Relaxed surfaces of NaSb2Sn2 (R3m)

Miller indices refer to the conventional cell with roughly a = 4.3 Å, c = 28.5 Å. A slab's termination, or an adsorbate's site, needn't be the most stable one. Unless it was free, the lattice is the bulk crystal's, which may come from another functional.

A (01-15) slab (10 Na, 20 Sb and 20 Sn atoms), relaxed in r2SCAN+rVV10 with the first 20 atoms held:
50
Lattice="8.5972 0 0 2.1493 11.4032 0 0 0 30.4371" pbc="T T F"
Sn 2.149 0.913 12.48
Sn 6.448 0.913 12.48
Sn 4.299 4.772 13.504
Sn 8.597 4.772 13.504
Na 2.149 7.288 13.657
Na 6.448 7.288 13.657
Sb 4.299 9.732 13.763
Sb 8.597 9.732 13.763
Sb 4.299 2.192 14.789
Sb 8.597 2.192 14.789
Sn 2.149 10.29 15.604
Sn 6.448 10.29 15.604
Sn 2.149 2.747 16.628
Sn 6.448 2.747 16.628
Na 4.299 5.263 16.78
Na 8.597 5.263 16.78
Sb 2.149 7.707 16.886
Sb 6.448 7.707 16.886
Sb 2.149 0.167 17.912
Sb 6.448 0.167 17.912
Na 3.554 10.735 7.851
Sb 7.808 1.637 8.332
Sb 3.513 1.661 8.277
Sb 9.11 6.06 8.325
Sb 4.789 6.163 8.357
Sn 1.312 3.389 9.004
Sn 5.611 3.444 8.99
Sn 6.953 6.587 10.219
Sn 2.606 6.661 10.21
Sb 4.243 0.145 10.601
Sb 8.58 0.097 10.642
Na 8.736 9.116 10.597
Na 4.677 8.92 10.807
Sb 6.441 4.135 11.723
Sb 2.14 4.174 11.713
Sn 4.297 8.382 18.716
Sn 8.587 8.438 18.652
Sn 4.293 0.937 19.704
Sn 8.58 0.94 19.736
Na 2.067 3.621 19.715
Na 6.642 3.679 19.664
Sb 8.693 6.025 20.293
Sb 4.37 5.848 20.379
Sb 6.789 9.714 21.171
Sb 2.49 9.814 21.277
Sn 2.232 6.847 22.072
Sn 6.548 6.803 22.065
Sn 6.738 0.028 22.219
Sn 4.722 11.394 22.242
Na 4.472 2.816 22.36

A (0001) slab (2 Na, 4 Sb and 4 Sn atoms), relaxed in r2SCAN+rVV10 with the first 4 atoms held:
10
Lattice="4.2986 0 0 -2.1493 3.7227 0 0 0 31.6251" pbc="T T F"
Sb 2.149 1.241 13.178
Sn 0 0 14.648
Sb 0 2.482 16.977
Sn 2.149 1.241 18.443
Sb 0 0 7.599
Sn 0 2.482 8.98
Na 0 0 11.105
Na 0 2.482 20.611
Sb 0 0 22.672
Sn 0 2.482 24.129

A (2 1 -3 16) slab (10 Na, 20 Sb and 20 Sn atoms), relaxed in r2SCAN+rVV10 with the first 18 atoms held:
50
Lattice="11.3731 0 0 4.8742 12.1594 0 0 0 25.8196" pbc="T T F"
Na 6.499 6.889 11.223
Sn 9.748 11.441 11.229
Sb 3.249 2.273 11.267
Sn 12.998 4.584 11.838
Sb 7.311 9.995 11.767
Sn 0.812 0.15 12.336
Na 13.81 7.758 12.33
Sb 10.561 3.141 12.374
Sn 8.936 5.453 12.946
Sb 14.623 10.864 12.874
Sn 8.124 1.019 13.443
Na 9.748 8.626 13.437
Sb 6.499 4.01 13.481
Sb 10.561 11.732 13.981
Sn 4.874 6.321 14.053
Na 5.687 9.494 14.544
Sn 4.062 1.887 14.55
Sb 2.437 4.878 14.588
Sn 10.395 9.227 7.809
Sn 5.989 1.86 7.883
Na 7.68 4.579 7.871
Sb 8.175 7.53 8.374
Sb 9.094 11.915 8.426
Sn 2.327 1.943 8.497
Na 3.33 5.072 8.872
Sn 6.289 9.525 9.053
Sb 11.436 0.403 9.501
Sb 3.935 8.038 9.459
Sn 9.851 2.826 9.579
Sn 13.943 10.421 10.124
Na 10.414 6.152 10.196
Sb 7.495 1.341 10.281
Sn 5.725 3.649 10.627
Sb 11.391 9.167 10.56
Sb 1.564 0.51 15.414
Sn 11.109 2.81 15.516
Na 12.966 10.341 15.48
Sn 12.42 7.165 15.688
Sb 9.66 5.964 15.763
Sb 8.777 1.309 16.227
Sn 7.304 3.793 16.307
Sn 8.195 8.297 16.47
Sb 5.807 6.785 16.744
Na 8.922 11.405 16.91
Sb 5.125 2.278 17.292
Sn 3.499 8.411 17.333
Sn 2.929 4.023 17.38
Na 15.656 11.543 17.72
Sb 1.068 2.02 17.972
Sb 13.162 6.436 18.407

A (12-35) slab (8 Na, 16 Sb and 16 Sn atoms), relaxed in r2SCAN+rVV10 with the first 15 atoms held:
40
Lattice="9.8841 0 0 0.9347 11.3346 0 0 0 25.3037" pbc="T T F"
Sn 5.506 3.622 10.948
Na 7.941 5.866 11.014
Sb 10.293 8.117 11.061
Sb 4.398 10.234 11.51
Sn 1.52 5.58 11.866
Sn 5.506 7.697 12.314
Sb 9.358 0.858 12.427
Na 7.941 9.942 12.381
Sb 3.464 2.975 12.876
Sn 1.52 9.656 13.233
Sn 4.571 0.438 13.681
Na 7.006 2.683 13.748
Sb 9.358 4.934 13.794
Sb 3.464 7.05 14.243
Sn 0.585 2.397 14.599
Sb 4.467 9.086 7.516
Sn 2.711 4.641 7.884
Sb 0.326 0.244 8.004
Na 8.885 9.415 8.506
Sn 6.28 7.379 8.818
Sb 3.781 2.13 9.155
Sn 6.058 10.848 9.192
Na 7.751 1.706 9.546
Sb 10.229 4.321 9.505
Sn 2.384 9.448 9.45
Sb 4.175 6.011 10.163
Sn 1.139 1.712 10.264
Na 7.207 6.808 14.98
Sn 4.566 4.453 15.122
Sb 9.493 9.081 15.357
Sb 3.294 11.252 15.597
Sn 5.035 8.98 15.713
Sn 0.837 6.378 15.85
Na 7.459 11.036 16.451
Sb 8.78 1.956 16.839
Sn 4.15 1.562 17.071
Sn 1.052 10.629 17.414
Sb 3.037 4.091 17.589
Na 6.431 3.772 17.686
Sb 10.102 4.258 18.001

A (12-38) slab (8 Na, 16 Sb and 16 Sn atoms), relaxed in r2SCAN+rVV10 with the first 15 atoms held:
40
Lattice="10.7784 0 0 -3.4287 10.8439 0 0 0 24.9613" pbc="T T F"
Sn 2.478 1.635 11.002
Sb -1.11 7.317 11.34
Sn 8.744 1.913 11.362
Na 3.853 4.626 11.366
Sb 5.153 7.593 11.699
Sn 0.763 5.353 12.312
Sb 0.605 0.191 12.65
Sn 7.029 5.631 12.672
Na 2.139 8.344 12.676
Sb 6.867 0.467 13.009
Sn -0.951 9.071 13.622
Na 3.853 1.218 13.986
Sb -1.11 3.909 13.96
Sn 5.315 9.349 13.982
Sb 5.153 4.185 14.319
Sb -0.036 6.515 7.426
Sb 6.733 7.593 7.439
Sn -0.078 1.645 7.589
Na 5.116 4.981 7.916
Na 3.752 8.234 8.695
Sb 8.454 0.395 8.909
Sn 2.047 5.413 8.936
Sn 8.401 5.954 8.989
Sb -1.684 10.543 8.983
Sn 0.536 8.626 9.329
Sn 6.703 9.129 9.828
Sb 0.437 3.354 10.031
Na 5.495 0.798 10.088
Sb 6.905 3.895 10.29
Sn 0.814 1.881 15.013
Sn 7.282 2.23 15.203
Na 2.307 4.902 15.292
Sb 7.782 7.751 15.315
Sn -0.539 6.295 15.548
Sb 3.605 8.081 15.848
Sn 5.653 6.071 16.546
Na 0.879 9.02 16.77
Sn -2.072 10.001 16.853
Sb 3.901 10.672 17.196
Sb 9.968 0.898 17.257

A (31-42) slab (22 Na, 44 Sb and 44 Sn atoms), relaxed in r2SCAN+rVV10 with the first 42 atoms held:
110
Lattice="15.4989 0 0 4.7689 19.1844 0 0 0 26.2191" pbc="T T F"
Sb 12.518 3.504 11.019
Sb 14.903 13.096 11.019
Sn 3.577 5.803 11.529
Sn 5.961 15.395 11.529
Sn 10.134 1.992 11.6
Sn 12.518 11.585 11.6
Na 3.577 9.372 11.786
Na 5.961 18.964 11.786
Sb 1.192 3.43 12.049
Sb 10.134 7.245 11.978
Sb 3.577 13.022 12.049
Sb 12.518 16.837 11.978
Sn 14.307 1.918 12.63
Sn 7.749 5.729 12.559
Sn 16.691 11.511 12.63
Sn 10.134 15.321 12.559
Na 7.749 9.298 12.816
Na 10.134 18.89 12.816
Sb 14.307 7.17 13.008
Sb 16.691 16.763 13.008
Sb 5.365 3.356 13.079
Sb 7.749 12.948 13.079
Sn 11.922 5.655 13.589
Sn 14.307 15.247 13.589
Sn 2.981 1.844 13.66
Sn 5.365 11.436 13.66
Na 11.922 9.224 13.846
Na 14.307 18.816 13.846
Sb 2.981 7.096 14.038
Sb 5.365 16.689 14.038
Sb 9.538 3.282 14.108
Sb 11.922 12.874 14.108
Sn 16.095 5.581 14.619
Sn 18.479 15.173 14.619
Sn 7.153 1.77 14.69
Sn 9.538 11.362 14.69
Na 16.095 9.149 14.876
Na 18.479 18.742 14.876
Sb 13.711 3.208 15.138
Sb 7.153 7.022 15.068
Sb 16.095 12.8 15.138
Sb 9.538 16.614 15.068
Sn 2.315 5.756 7.532
Sb 8.839 7.495 7.548
Sn 4.699 15.348 7.532
Sb 11.223 17.087 7.548
Sn 12.391 4.308 8.093
Sn 14.776 13.9 8.093
Sb 15.592 4.068 8.397
Sb 17.977 13.661 8.397
Sb 13.09 7.185 8.494
Sb 15.474 16.777 8.494
Na 14.583 1.095 8.772
Sn 6.963 5.796 8.825
Na 6.736 9.508 8.848
Na 16.968 10.687 8.772
Sn 9.347 15.388 8.825
Na 9.121 19.1 8.848
Sb 4.257 4.101 9.224
Sb 6.642 13.693 9.224
Sn 10.441 6.104 9.414
Na 10.761 9.485 9.425
Sn 12.826 15.696 9.414
Na 13.146 19.078 9.425
Sn 2.002 2.22 9.524
Sn 4.386 11.813 9.524
Sb 8.454 3.366 9.718
Sb 10.838 12.958 9.718
Sb 17.326 7.564 9.769
Sb 19.71 17.156 9.769
Sn 14.933 6.078 10.409
Sn 17.317 15.671 10.409
Sn 5.993 2.17 10.521
Sn 8.377 11.762 10.521
Na 14.606 9.348 10.84
Na 16.99 18.941 10.84
Sb 5.941 7.372 10.991
Sb 8.325 16.965 10.991
Sn 4.825 5.302 15.39
Sn 7.21 14.895 15.39
Na 4.938 9.084 15.559
Na 7.322 18.676 15.559
Sn 11.136 1.936 16.117
Sn 13.521 11.529 16.117
Sn 9.154 5.322 16.216
Sb 11.599 6.856 16.209
Sn 11.538 14.914 16.216
Sb 13.984 16.448 16.209
Sb 2.336 2.992 16.29
Sb 4.72 12.584 16.29
Na 9.175 8.798 16.797
Na 11.56 18.391 16.797
Sb 15.484 7.088 17.026
Sb 17.868 16.68 17.026
Sn 4.498 1.372 17.187
Sn 15.331 1.647 17.163
Sb 6.654 3.203 17.211
Sb 2.563 8.239 17.166
Sn 6.882 10.964 17.187
Sn 17.716 11.239 17.163
Sb 9.038 12.795 17.211
Sb 4.948 17.832 17.166
Sn 13.285 4.863 17.581
Sn 15.67 14.455 17.581
Na 13.278 8.865 18.022
Na 15.663 18.457 18.022
Sn 8.751 1.49 18.259
Sn 11.136 11.082 18.259
Sb 10.387 3.785 18.356
Sb 12.771 13.377 18.356

A (1 0 -1 10) slab (6 Na, 12 Sb and 12 Sn atoms), relaxed in r2SCAN+rVV10 with the first 10 atoms held:
30
Lattice="4.2986 0 0 0 15.6691 0 0 0 27.371" pbc="T T F"
Sn 0 8.035 11.956
Sb 2.149 6.154 12.363
Na 2.149 2.902 12.517
Sn 2.149 15.266 12.739
Sb 0 13.388 13.142
Sn 2.149 10.983 14.229
Sb 0 9.102 14.636
Na 0 5.85 14.79
Sn 0 2.545 15.012
Sb 2.149 0.667 15.415
Sn 0 1.782 7.6
Sb 2.149 0.003 7.815
Na 2.149 12.616 7.925
Sn 2.149 9.455 8.183
Sb 0 7.761 9.037
Sn 2.149 5.238 9.635
Sb 0 3.329 10.018
Na 0 0.03 10.346
Sn 0 12.404 10.442
Sb 2.149 10.544 10.888
Sn 0 13.876 16.527
Na 2.149 8.694 16.96
Sb 2.149 11.955 16.957
Sn 2.149 5.355 17.221
Sb 0 3.507 17.733
Sn 2.149 0.955 18.406
Sb 0 14.951 19.258
Na 0 11.836 19.369
Sb 2.149 6.91 19.669
Sn 0 8.716 19.792

A (1 1 -2 12) slab (7 Na, 14 Sb and 14 Sn atoms), relaxed in r2SCAN+rVV10 with the first 15 atoms held:
35
Lattice="7.4454 0 0 2.4818 12.8627 0 0 0 25.392" pbc="T T F"
Sb 4.964 2.835 10.607
Sn 8.686 12.528 10.649
Sb 2.482 9.998 11.265
Na 8.686 6.994 11.455
Sn 7.445 3.925 11.587
Sb 1.241 1.398 12.206
Sn 4.964 11.091 12.248
Sb 6.205 8.561 12.864
Na 4.964 5.557 13.054
Sn 3.723 2.489 13.186
Sn 8.686 9.655 13.846
Sb 7.445 12.824 13.805
Sb 2.482 7.125 14.462
Na 1.241 4.12 14.652
Sn 7.445 1.052 14.785
Sb 5.072 4.858 6.965
Sb 2.489 12.816 8.012
Sn 6.507 2.613 8.107
Sn 6.956 6.454 8.379
Na 8.385 9.644 8.392
Sb 1.297 4.263 8.973
Sn 2.298 1.034 9.418
Sn 4.054 5.407 9.605
Sb 6.177 11.423 9.62
Na 4.972 8.484 9.955
Sb 3.767 11.319 15.302
Sn 4.989 8.216 15.475
Sb 5.893 5.513 16.137
Na 5.094 2.477 16.303
Sn 6.185 12.481 16.383
Sb 7.759 10.079 16.663
Sn 1.314 6.627 17.049
Na 1.801 1.957 17.608
Sn 9.599 12.024 17.56
Sb 3.546 4.829 17.698

A (10-11) slab (4 Na, 8 Sb and 8 Sn atoms), relaxed in r2SCAN+rVV10 with the first 8 atoms held:
20
Lattice="4.2986 0 0 -2.1493 9.6476 0 0 0 28.9099" pbc="T T F"
Sn 2.149 3.952 12.143
Na 2.149 0.403 12.604
Sb 0 6.422 13.074
Sn 2.149 8.035 14.116
Sb 2.149 2.813 14.794
Sn 0 4.43 15.835
Na 0 0.882 16.295
Sb 2.149 6.9 16.766
Sb 2.149 1.863 7.125
Sn 0 3.09 8.445
Na 2.149 9.473 8.861
Sb 2.149 5.615 9.728
Sn 0 7.422 10.37
Sb 0 2.291 11.191
Sn 0 8.498 18.011
Sb 0 3.308 18.472
Sn 2.149 5.119 19.137
Na 2.149 1.583 19.864
Sb 0 7.132 20.644
Sn 2.149 9.033 20.691

A (10-14) slab (5 Na, 10 Sb and 10 Sn atoms), relaxed in r2SCAN+rVV10 with the first 10 atoms held:
25
Lattice="4.2986 0 0 0 10.7784 0 0 0 30.1497" pbc="T T F"
Sb 2.149 4.661 11.947
Sn 0 6.537 12.371
Sb 2.149 9.177 12.4
Sn 0 0.271 12.826
Na 0 3.361 14.019
Sb 0 6.375 15.251
Sb 0 0.113 15.704
Sn 2.149 8.251 15.676
Sn 2.149 1.985 16.131
Na 2.149 5.076 17.323
Na 0 10.704 7.81
Sb 0 2.891 8.392
Sn 2.149 4.585 9.078
Sb 0 7.261 9.502
Sn 2.149 9.148 9.523
Na 2.149 1.643 10.703
Sb 2.149 8.081 18.508
Sb 2.149 1.653 19.029
Sn 0 9.969 18.991
Sn 0 3.594 19.661
Na 0 6.787 20.429
Sn 2.149 0.629 21.885
Sn 2.149 4.919 21.929
Sb 0 9.539 21.897
Sb 0 3.096 22.558

A (11-23) slab (12 Na, 24 Sb and 24 Sn atoms), relaxed in r2SCAN+rVV10 with the first 22 atoms held:
60
Lattice="9.8841 0 0 1.8695 14.773 0 0 0 27.4023" pbc="T T F"
Sn 3.39 7.076 11.604
Sn 4.324 14.462 11.604
Sb 5.333 4.328 12.115
Sb 6.268 11.715 12.115
Sn 6.441 1.687 12.436
Sn 7.375 9.073 12.436
Na 8.876 3.88 12.917
Na 9.811 11.267 12.917
Sb 1.344 6.084 13.379
Sb 2.278 13.47 13.379
Sn 2.455 3.442 13.701
Sn 3.39 10.828 13.701
Sb 4.398 0.694 14.212
Sb 5.333 8.081 14.212
Sn 6.441 5.439 14.533
Sn 7.375 12.825 14.533
Na 7.941 0.246 15.014
Na 8.876 7.632 15.014
Sb 0.409 2.45 15.476
Sb 1.344 9.836 15.476
Sn 2.455 7.194 15.798
Sn 3.39 14.581 15.798
Sn 5.693 14.292 7.636
Sb 6.299 11.334 7.773
Sb 5.509 4.007 7.946
Sn 8.36 9.534 8.549
Sn 7.472 2.114 8.573
Na 11.048 11.214 8.702
Na 10.011 4.144 8.907
Sb 2.368 6.346 8.994
Sb 3.312 13.487 9.041
Sb 5.521 0.448 9.919
Sn 3.389 3.907 9.89
Sn 7.182 5.188 10.045
Sb 6.261 8.049 9.967
Sn 4.422 10.974 9.962
Sn 8.133 12.353 9.997
Na 8.92 0.102 10.749
Na 9.761 7.32 10.811
Sb 1.376 2.346 11.222
Sb 2.236 9.707 11.277
Sb 4.241 4.57 16.282
Sb 5.242 11.824 16.309
Sn 5.484 1.897 16.61
Sn 6.446 9.191 16.676
Na 9.008 11.369 16.994
Na 8.132 3.862 17.155
Sb 11.286 13.538 17.706
Sn 2.648 10.874 17.781
Sb 10.512 6.553 17.889
Sb 3.228 0.774 18.042
Sn 1.514 3.666 17.995
Sn 6.039 5.976 17.953
Sn 6.813 13.327 18.207
Na 7.304 0.729 19.018
Sb 4.891 8.31 19.005
Na 8.164 7.977 19.314
Sb 2.063 8.424 19.492
Sn 0.852 0.301 19.824
Sb 9.462 2.83 19.911

A (01-12) slab (4 Na, 8 Sb and 8 Sn atoms), relaxed in r2SCAN+rVV10 with the first 10 atoms held:
20
Lattice="4.2986 0 0 0 9.8841 0 0 0 27.4476" pbc="T T F"
Sb 2.149 3.464 11.013
Sb 0 9.358 11.261
Na 2.149 7.006 11.932
Sn 0 4.571 12.583
Sn 2.149 0.585 12.831
Sb 0 2.529 14.617
Sb 2.149 8.424 14.864
Na 0 6.072 15.536
Sn 2.149 3.636 16.186
Sn 0 9.535 16.434
Sb 0 3.543 7.439
Sb 2.149 9.784 7.384
Na 0 7.491 8.277
Sn 2.149 5.008 8.649
Sn 0 1.016 8.829
Sb 2.149 1.473 18.21
Sb 0 7.805 18.739
Sn 0 3.245 18.9
Na 2.149 5.622 18.883
Sn 2.149 9.116 20.184

A (2 1 -3 16) slab (20 Na, 40 Sb and 40 Sn atoms), relaxed in r2SCAN+rVV10 with the first 36 atoms held:
100
Lattice="13.0999 0 0 4.6367 21.113 0 0 0 25.8912" pbc="T T F"
Sn 12.131 7.488 11.3
Na 6.697 8.811 11.294
Sb 14.303 10.109 11.339
Sn 7.899 18.045 11.3
Na 15.565 19.367 11.294
Sb 10.071 20.666 11.339
Sb 9.882 9.212 11.838
Sb 5.65 19.769 11.838
Sn 6.975 1.921 11.91
Sn 2.744 12.477 11.91
Sn 2.558 1.025 12.407
Na 10.223 2.348 12.401
Sb 4.729 3.646 12.446
Sn 11.426 11.582 12.407
Na 5.992 12.904 12.401
Sb 13.598 14.203 12.446
Sb 13.408 2.749 12.946
Sb 9.177 13.306 12.946
Sn 6.27 6.014 13.017
Sn 15.138 16.571 13.017
Sn 1.852 5.118 13.515
Na 9.518 6.441 13.508
Sn 10.721 15.675 13.515
Na 5.286 16.997 13.508
Sb 4.024 7.739 13.553
Sb 12.892 18.296 13.553
Sb 12.703 6.843 14.053
Sn 5.565 10.107 14.124
Sb 8.472 17.399 14.053
Sn 14.433 20.664 14.124
Sn 14.247 9.212 14.622
Na 8.813 10.534 14.616
Sn 10.015 19.768 14.622
Na 17.681 21.091 14.616
Sb 7.55 1.276 14.66
Sb 3.319 11.833 14.66
Sb 9.872 2.796 7.37
Na 4.898 6.782 7.813
Sn 1.815 7.56 7.93
Sn 5.965 16.68 7.904
Na 13.762 17.438 7.923
Sn 10.583 17.882 7.858
Sn 9.937 5.464 8.314
Sb 7.839 7.319 8.304
Sb 12.225 8.167 8.435
Sb 16.668 18.139 8.457
Sb 8.023 18.83 8.504
Sn 4.849 0.244 8.563
Sn 13.648 10.687 8.555
Na 3.817 11.089 8.904
Na 8.011 0.677 8.963
Sn 9.139 9.777 9.065
Sn 4.893 20.57 9.052
Sb 11.11 1.36 9.496
Sb 2.619 1.804 9.492
Sb 6.854 11.443 9.474
Sn 4.196 4.185 9.625
Sb 11.388 12.346 9.56
Sn 12.989 14.761 9.664
Sn 12.977 3.451 10.227
Na 7.421 4.754 10.246
Sn 8.513 13.641 10.158
Sb 1.961 5.86 10.283
Na 16.324 15.49 10.251
Sb 10.75 16.461 10.367
Sb 6.417 15.629 10.596
Sn 3.438 8.369 10.726
Sn 12.27 18.904 10.695
Sb 10.705 5.066 10.983
Sb 3.149 0.455 15.2
Sn 4.688 2.9 15.387
Sb 12.042 11.031 15.479
Na 12.379 4.152 15.58
Sn 13.493 13.571 15.611
Na 8.057 14.646 15.557
Sn 9.178 3.454 15.703
Sn 4.89 14.027 15.734
Sb 7.028 5.567 15.832
Sb 15.797 16.079 15.842
Sb 2.513 4.539 16.311
Sb 11.201 15.163 16.309
Sn 4.151 6.902 16.369
Sn 12.826 17.513 16.445
Sn 8.67 7.772 16.542
Sn 4.246 18.319 16.55
Na 7.402 18.803 16.73
Sb 6.371 9.42 16.814
Sb 15.09 20.105 16.907
Na 11.81 8.26 16.982
Sn 7.719 0.167 17.337
Sn 11.254 1.758 17.412
Sb 1.916 8.344 17.363
Sn 2.714 11.034 17.447
Sn 6.999 12.151 17.435
Sb 10.591 19.106 17.429
Na 1.475 1.909 17.489
Na 10.202 12.569 17.777
Sb 13.265 12.011 18.057
Sb 4.521 13.025 18.444
Sb 8.751 2.616 18.451

A (11-29) slab (6 Na, 12 Sb and 12 Sn atoms), relaxed in r2SCAN+rVV10 with the first 12 atoms held:
30
Lattice="7.4454 0 0 -1.2409 11.5374 0 0 0 25.1727" pbc="T T F"
Sb 0 2.412 10.633
Sb 1.241 6.764 10.975
Na 4.964 11 11.238
Sn 2.482 3.631 11.455
Sn 3.723 7.98 11.794
Sb 3.723 1.211 12.416
Sb 4.964 5.563 12.757
Na 1.241 9.799 13.02
Sn 6.205 2.43 13.237
Sn 0 6.778 13.576
Sb 0 0.009 14.198
Sb 1.241 4.362 14.539
Sb 1.256 8.318 7.034
Na 5.804 1.457 8.07
Sn 3.151 10.048 8.273
Sn 2.73 6.293 8.491
Sb 3.705 3.647 8.773
Sb 4.981 7.987 9.145
Na 2.447 0.728 9.589
Sn 0.316 9.189 9.623
Sn 6.06 4.883 10.016
Sn 2.476 1.318 15.018
Sn 3.816 5.522 15.433
Na 5.329 8.522 15.419
Sb 5.129 3.023 16.034
Sb 2.251 10.357 16.115
Sn 6.834 5.119 16.706
Sn 6.34 0.005 16.834
Na 1.533 7.392 16.793
Sb -0.013 10.017 17.834

A (12-32) slab (8 Na, 16 Sb and 16 Sn atoms), relaxed in r2SCAN+rVV10 with the first 15 atoms held:
40
Lattice="10.7784 0 0 5.1431 10.1437 0 0 0 25.9263" pbc="T T F"
Sb 7.462 2.592 10.905
Sb 2.946 2.149 11.001
Na 10.711 0.945 11.262
Sn 12.764 9.923 11.515
Sn 8.251 9.479 11.611
Sb 9.177 6.277 12.305
Sb 4.661 5.834 12.401
Na 12.425 4.63 12.662
Sn 9.335 3.464 12.915
Sn 4.823 3.02 13.011
Sb 10.891 9.962 13.705
Sb 6.375 9.519 13.801
Na 14.14 8.315 14.063
Sn 11.049 7.149 14.315
Sn 6.537 6.705 14.412
Sn 8.611 8.576 7.6
Sb 4.655 5.001 7.86
Sb 8.433 5.635 8.365
Na 12.682 3.859 8.585
Sn 5.086 2.365 8.994
Sn 9.557 3.125 8.977
Sb 6.391 8.872 9.445
Na 13.937 7.391 9.636
Sb 10.568 8.988 9.817
Sn 6.144 6.054 9.995
Sn 10.863 6.079 10.021
Sb 7.433 3.537 15.169
Sb 2.958 3.162 15.345
Sn 7.407 0.665 15.873
Na 10.61 1.533 15.867
Sn 2.802 0.263 16.024
Sb 9.055 7.21 16.448
Na 12.708 5.722 16.724
Sb 4.766 7.148 16.666
Sn 9.627 4.454 16.759
Sn 5.181 4.123 17.076
Sb 5.126 0.686 17.688
Sn 11.217 8.228 18.001
Sb 6.257 9.189 18.047
Na 14.036 9.516 18.451

A (1 2 -3 11) slab (9 Na, 18 Sb and 18 Sn atoms), relaxed in r2SCAN+rVV10 with the first 19 atoms held:
45
Lattice="11.3731 0 0 -4.0618 10.8699 0 0 0 25.8363" pbc="T T F"
Sn 8.124 6.606 10.845
Sb 1.625 4.867 10.973
Sn -1.625 10.837 10.996
Sb 3.249 9.102 11.125
Na 0 2.121 11.624
Sn 4.062 5.938 12.084
Sb 8.936 4.199 12.212
Sn 5.687 10.17 12.234
Sb -0.812 8.434 12.364
Na 7.311 1.453 12.862
Sn 0 5.27 13.322
Sb 4.874 3.531 13.45
Sn 1.625 9.502 13.472
Sb 6.499 7.766 13.602
Na 3.249 0.785 14.101
Sn 7.311 4.602 14.561
Sb 0.812 2.863 14.689
Sn -2.437 8.834 14.711
Sb 2.437 7.098 14.841
Sb 4.025 10.18 7.159
Na 0.044 4.083 8.334
Sb -1.899 6.516 8.289
Sn 9.861 1.016 8.532
Sb 0.101 10.087 8.763
Sn 4.995 8.167 8.977
Na 8.026 3.637 9.092
Sn 6.688 0.519 9.454
Sb 5.616 5.537 9.64
Sb 7.295 9.774 9.812
Sn 0.288 7.308 9.865
Na 4.174 2.707 10.377
Na 10.334 0.347 15.308
Sn 3.177 4.187 15.668
Sn 4.778 8.4 15.915
Sb -1.388 6.221 16.132
Sb 8.112 2.536 16.499
Sn 0.423 8.329 16.511
Na 2.278 10.856 16.648
Sb 6 5.958 16.841
Sn -0.49 3.449 17.126
Sb 3.876 2.096 17.487
Sn 8.088 7.671 17.635
Na -2.076 10.524 17.879
Sn 6.235 3.546 18.586
Sb 1.476 2.577 19.027
